Relaxed crystal structures

Al8Si (I4/mmm), relaxed in r2SCAN:
{"group": "I4/mmm", "cell": {"a": 8.403, "c": 3.987}, "sites": [["Al", "8h", 0.3341, 0.3341, 0], ["Al", "8i", 0.3322, 0, 0], ["Si", "2a", 0, 0, 0]]}

Al5SiP4 (R3m), relaxed in r2SCAN:
{"group": "R3m", "cell": {"a": 3.86, "c": 48.903}, "sites": [["Si", "3a", 0, 0, 0], ["Al", "3a", 0, 0, 0.0506], ["P", "3a", 0, 0, 0.1968], ["Al", "3a", 0, 0, 0.2452], ["P", "3a", 0, 0, 0.4005], ["Al", "3a", 0, 0, 0.4489], ["P", "3a", 0, 0, 0.595], ["Al", "3a", 0, 0, 0.6432], ["P", "3a", 0, 0, 0.7987], ["Al", "3a", 0, 0, 0.847]]}

Al10Si2P7 (I-4m2), relaxed in r2SCAN:
{"group": "I-4m2", "cell": {"a": 3.927, "c": 50.229}, "sites": [["Al", "2a", 0, 0, 0], ["Al", "2b", 0, 0, 0.5], ["Si", "4f", 0, 0.5, 0.0312], ["Al", "4e", 0, 0, 0.4379], ["P", "4f", 0, 0.5, 0.5887], ["Al", "4e", 0, 0, 0.1156], ["P", "4f", 0, 0.5, 0.1424], ["Al", "4e", 0, 0, 0.3307], ["P", "4f", 0, 0.5, 0.6962], ["Al", "4e", 0, 0, 0.2231], ["P", "2c", 0, 0.5, 0.25]]}

Al5SiAs4 (I-4), relaxed in r2SCAN:
{"group": "I-4", "cell": {"a": 9, "c": 5.694}, "sites": [["Si", "2a", 0, 0, 0], ["As", "8g", 0.1991, 0.3995, -0.0005], ["Al", "2c", 0, 0.5, 0.25], ["Al", "8g", 0.1976, 0.9007, 0.2492]]}

Al5SiAs4 (R3m), relaxed in r2SCAN:
{"group": "R3m", "cell": {"a": 3.988, "c": 50.086}, "sites": [["Si", "3a", 0, 0, 0], ["Al", "3a", 0, 0, 0.0492], ["As", "3a", 0, 0, 0.1977], ["Al", "3a", 0, 0, 0.2467], ["As", "3a", 0, 0, 0.3997], ["Al", "3a", 0, 0, 0.4486], ["As", "3a", 0, 0, 0.5968], ["Al", "3a", 0, 0, 0.6457], ["As", "3a", 0, 0, 0.7987], ["Al", "3a", 0, 0, 0.8476]]}

Al15Si3P11 (Pmm2), relaxed in r2SCAN:
{"group": "Pmm2", "cell": {"a": 3.899, "b": 3.903, "c": 39.359}, "sites": [["Al", "1a", 0, 0, 0], ["Al", "1d", 0.5, 0.5, 0], ["Si", "1b", 0, 0.5, 0.0399], ["Al", "1d", 0.5, 0.5, 0.0798], ["P", "1c", 0.5, 0, 0.1136], ["Al", "1a", 0, 0, 0.1487], ["P", "1b", 0, 0.5, 0.1827], ["Al", "1d", 0.5, 0.5, 0.2178], ["P", "1c", 0.5, 0, 0.2519], ["Al", "1a", 0, 0, 0.2869], ["P", "1b", 0, 0.5, 0.321], ["Al", "1d", 0.5, 0.5, 0.356], ["P", "1c", 0.5, 0, 0.3902], ["Al", "1a", 0, 0, 0.4254], ["Si", "1b", 0, 0.5, 0.465], ["Al", "1d", 0.5, 0.5, 0.5054], ["P", "1c", 0.5, 0, 0.5404], ["Al", "1a", 0, 0, 0.5748], ["P", "1b", 0, 0.5, 0.6097], ["Al", "1d", 0.5, 0.5, 0.6439], ["P", "1c", 0.5, 0, 0.6789], ["Al", "1a", 0, 0, 0.7131], ["P", "1b", 0, 0.5, 0.748], ["Al", "1d", 0.5, 0.5, 0.7822], ["P", "1c", 0.5, 0, 0.8171], ["Al", "1a", 0, 0, 0.8513], ["P", "1b", 0, 0.5, 0.8862], ["Al", "1d", 0.5, 0.5, 0.9201], ["Si", "1c", 0.5, 0, 0.96]]}

Al28Si6P21 (P-4m2), relaxed in r2SCAN:
{"group": "P-4m2", "cell": {"a": 3.871, "c": 74.071}, "sites": [["Al", "1a", 0, 0, 0], ["Al", "1b", 0.5, 0.5, 0], ["Al", "2g", 0, 0.5, 0.0272], ["Al", "2g", 0, 0.5, 0.9701], ["Si", "2e", 0, 0, 0.0526], ["Si", "2g", 0, 0.5, 0.0724], ["Si", "2f", 0.5, 0.5, 0.0902], ["Al", "2g", 0, 0.5, 0.8887], ["P", "2e", 0, 0, 0.1298], ["Al", "2g", 0, 0.5, 0.1484], ["P", "2f", 0.5, 0.5, 0.1669], ["Al", "2g", 0, 0.5, 0.8146], ["P", "2e", 0, 0, 0.2039], ["Al", "2g", 0, 0.5, 0.2224], ["P", "2f", 0.5, 0.5, 0.2409], ["Al", "2g", 0, 0.5, 0.7406], ["P", "2e", 0, 0, 0.2779], ["Al", "2g", 0, 0.5, 0.2964], ["P", "2f", 0.5, 0.5, 0.3149], ["Al", "2g", 0, 0.5, 0.6666], ["P", "2e", 0, 0, 0.3519], ["Al", "2g", 0, 0.5, 0.3705], ["P", "2f", 0.5, 0.5, 0.389], ["Al", "2g", 0, 0.5, 0.5925], ["P", "2e", 0, 0, 0.426], ["Al", "2g", 0, 0.5, 0.4445], ["P", "2f", 0.5, 0.5, 0.463], ["Al", "2g", 0, 0.5, 0.5185], ["P", "1d", 0, 0, 0.5]]}

Al20Si4P15 (Pmma), relaxed in r2SCAN:
{"group": "Pmma", "cell": {"a": 3.873, "b": 3.86, "c": 108.187}, "sites": [["Al", "2e", 0.25, 0, 0.9902], ["Al", "2f", 0.25, 0.5, 0.0092], ["Si", "2e", 0.25, 0, 0.0247], ["Al", "2e", 0.25, 0, 0.9607], ["P", "2f", 0.25, 0.5, 0.9481], ["Al", "2f", 0.25, 0.5, 0.0646], ["P", "2e", 0.25, 0, 0.0773], ["Al", "2e", 0.25, 0, 0.91], ["P", "2f", 0.25, 0.5, 0.8973], ["Al", "2f", 0.25, 0.5, 0.1154], ["P", "2e", 0.25, 0, 0.128], ["Al", "2e", 0.25, 0, 0.8593], ["P", "2f", 0.25, 0.5, 0.8466], ["Al", "2f", 0.25, 0.5, 0.1661], ["P", "2e", 0.25, 0, 0.1788], ["Al", "2e", 0.25, 0, 0.8085], ["P", "2f", 0.25, 0.5, 0.7959], ["Al", "2f", 0.25, 0.5, 0.2169], ["P", "2e", 0.25, 0, 0.2295], ["Al", "2e", 0.25, 0, 0.7578], ["P", "2f", 0.25, 0.5, 0.7451], ["Al", "2f", 0.25, 0.5, 0.2676], ["P", "2e", 0.25, 0, 0.2803], ["Al", "2e", 0.25, 0, 0.707], ["P", "2f", 0.25, 0.5, 0.6944], ["Al", "2f", 0.25, 0.5, 0.3183], ["P", "2e", 0.25, 0, 0.331], ["Al", "2e", 0.25, 0, 0.6563], ["P", "2f", 0.25, 0.5, 0.6436], ["Al", "2f", 0.25, 0.5, 0.3691], ["P", "2e", 0.25, 0, 0.3817], ["Al", "2e", 0.25, 0, 0.6056], ["P", "2f", 0.25, 0.5, 0.5928], ["Al", "2f", 0.25, 0.5, 0.4199], ["Si", "2e", 0.25, 0, 0.4349], ["Al", "2e", 0.25, 0, 0.5504], ["Si", "2f", 0.25, 0.5, 0.5356], ["Al", "2f", 0.25, 0.5, 0.479], ["Si", "2e", 0.25, 0, 0.494]]}

Al20Si4P15 (Pmma), relaxed in PBEsol:
{"group": "Pmma", "cell": {"a": 3.862, "b": 3.853, "c": 108.148}, "sites": [["Al", "2e", 0.25, 0, 0.99], ["Al", "2f", 0.25, 0.5, 0.0095], ["Si", "2e", 0.25, 0, 0.0251], ["Al", "2e", 0.25, 0, 0.9603], ["P", "2f", 0.25, 0.5, 0.9476], ["Al", "2f", 0.25, 0.5, 0.0651], ["P", "2e", 0.25, 0, 0.0778], ["Al", "2e", 0.25, 0, 0.9095], ["P", "2f", 0.25, 0.5, 0.8969], ["Al", "2f", 0.25, 0.5, 0.1158], ["P", "2e", 0.25, 0, 0.1285], ["Al", "2e", 0.25, 0, 0.8588], ["P", "2f", 0.25, 0.5, 0.8461], ["Al", "2f", 0.25, 0.5, 0.1666], ["P", "2e", 0.25, 0, 0.1792], ["Al", "2e", 0.25, 0, 0.8081], ["P", "2f", 0.25, 0.5, 0.7954], ["Al", "2f", 0.25, 0.5, 0.2173], ["P", "2e", 0.25, 0, 0.23], ["Al", "2e", 0.25, 0, 0.7573], ["P", "2f", 0.25, 0.5, 0.7447], ["Al", "2f", 0.25, 0.5, 0.268], ["P", "2e", 0.25, 0, 0.2807], ["Al", "2e", 0.25, 0, 0.7066], ["P", "2f", 0.25, 0.5, 0.6939], ["Al", "2f", 0.25, 0.5, 0.3188], ["P", "2e", 0.25, 0, 0.3314], ["Al", "2e", 0.25, 0, 0.6559], ["P", "2f", 0.25, 0.5, 0.6432], ["Al", "2f", 0.25, 0.5, 0.3695], ["P", "2e", 0.25, 0, 0.3821], ["Al", "2e", 0.25, 0, 0.6052], ["P", "2f", 0.25, 0.5, 0.5924], ["Al", "2f", 0.25, 0.5, 0.4203], ["Si", "2e", 0.25, 0, 0.4352], ["Al", "2e", 0.25, 0, 0.5502], ["Si", "2f", 0.25, 0.5, 0.5355], ["Al", "2f", 0.25, 0.5, 0.4791], ["Si", "2e", 0.25, 0, 0.494]]}

Al20Si4P15 (Pmma), relaxed in r2SCAN:
{"group": "Pmma", "cell": {"a": 3.895, "b": 3.883, "c": 104.245}, "sites": [["Al", "2e", 0.25, 0, 0.0091], ["Al", "2f", 0.25, 0.5, 0.9898], ["Al", "2e", 0.25, 0, 0.9711], ["Al", "2f", 0.25, 0.5, 0.0291], ["Si", "2e", 0.25, 0, 0.0448], ["Al", "2e", 0.25, 0, 0.9403], ["P", "2f", 0.25, 0.5, 0.9272], ["Al", "2f", 0.25, 0.5, 0.0859], ["P", "2e", 0.25, 0, 0.099], ["Al", "2e", 0.25, 0, 0.8879], ["P", "2f", 0.25, 0.5, 0.8748], ["Al", "2f", 0.25, 0.5, 0.1383], ["P", "2e", 0.25, 0, 0.1513], ["Al", "2e", 0.25, 0, 0.8356], ["P", "2f", 0.25, 0.5, 0.8225], ["Al", "2f", 0.25, 0.5, 0.1906], ["P", "2e", 0.25, 0, 0.2037], ["Al", "2e", 0.25, 0, 0.7832], ["P", "2f", 0.25, 0.5, 0.7701], ["Al", "2f", 0.25, 0.5, 0.243], ["P", "2e", 0.25, 0, 0.2561], ["Al", "2e", 0.25, 0, 0.7308], ["P", "2f", 0.25, 0.5, 0.7178], ["Al", "2f", 0.25, 0.5, 0.2953], ["P", "2e", 0.25, 0, 0.3084], ["Al", "2e", 0.25, 0, 0.6785], ["P", "2f", 0.25, 0.5, 0.6654], ["Al", "2f", 0.25, 0.5, 0.3477], ["P", "2e", 0.25, 0, 0.3608], ["Al", "2e", 0.25, 0, 0.6261], ["P", "2f", 0.25, 0.5, 0.6131], ["Al", "2f", 0.25, 0.5, 0.4], ["P", "2e", 0.25, 0, 0.4131], ["Al", "2e", 0.25, 0, 0.5738], ["P", "2f", 0.25, 0.5, 0.5606], ["Al", "2f", 0.25, 0.5, 0.4525], ["Si", "2e", 0.25, 0, 0.4676], ["Si", "2e", 0.25, 0, 0.5197], ["Si", "2f", 0.25, 0.5, 0.5064]]}

Al20Si4P15 (I-4m2), relaxed in r2SCAN:
{"group": "I-4m2", "cell": {"a": 3.899, "c": 106.586}, "sites": [["Al", "2a", 0, 0, 0], ["Al", "2b", 0, 0, 0.5], ["Si", "4f", 0, 0.5, 0.0148], ["Al", "4e", 0, 0, 0.4698], ["Si", "4f", 0, 0.5, 0.5435], ["Al", "4e", 0, 0, 0.0583], ["P", "4f", 0, 0.5, 0.0712], ["Al", "4e", 0, 0, 0.416], ["P", "4f", 0, 0.5, 0.5968], ["Al", "4e", 0, 0, 0.1095], ["P", "4f", 0, 0.5, 0.1223], ["Al", "4e", 0, 0, 0.3649], ["P", "4f", 0, 0.5, 0.6478], ["Al", "4e", 0, 0, 0.1606], ["P", "4f", 0, 0.5, 0.1734], ["Al", "4e", 0, 0, 0.3138], ["P", "4f", 0, 0.5, 0.6989], ["Al", "4e", 0, 0, 0.2117], ["P", "4f", 0, 0.5, 0.2245], ["Al", "4e", 0, 0, 0.2628], ["P", "2d", 0, 0.5, 0.75]]}
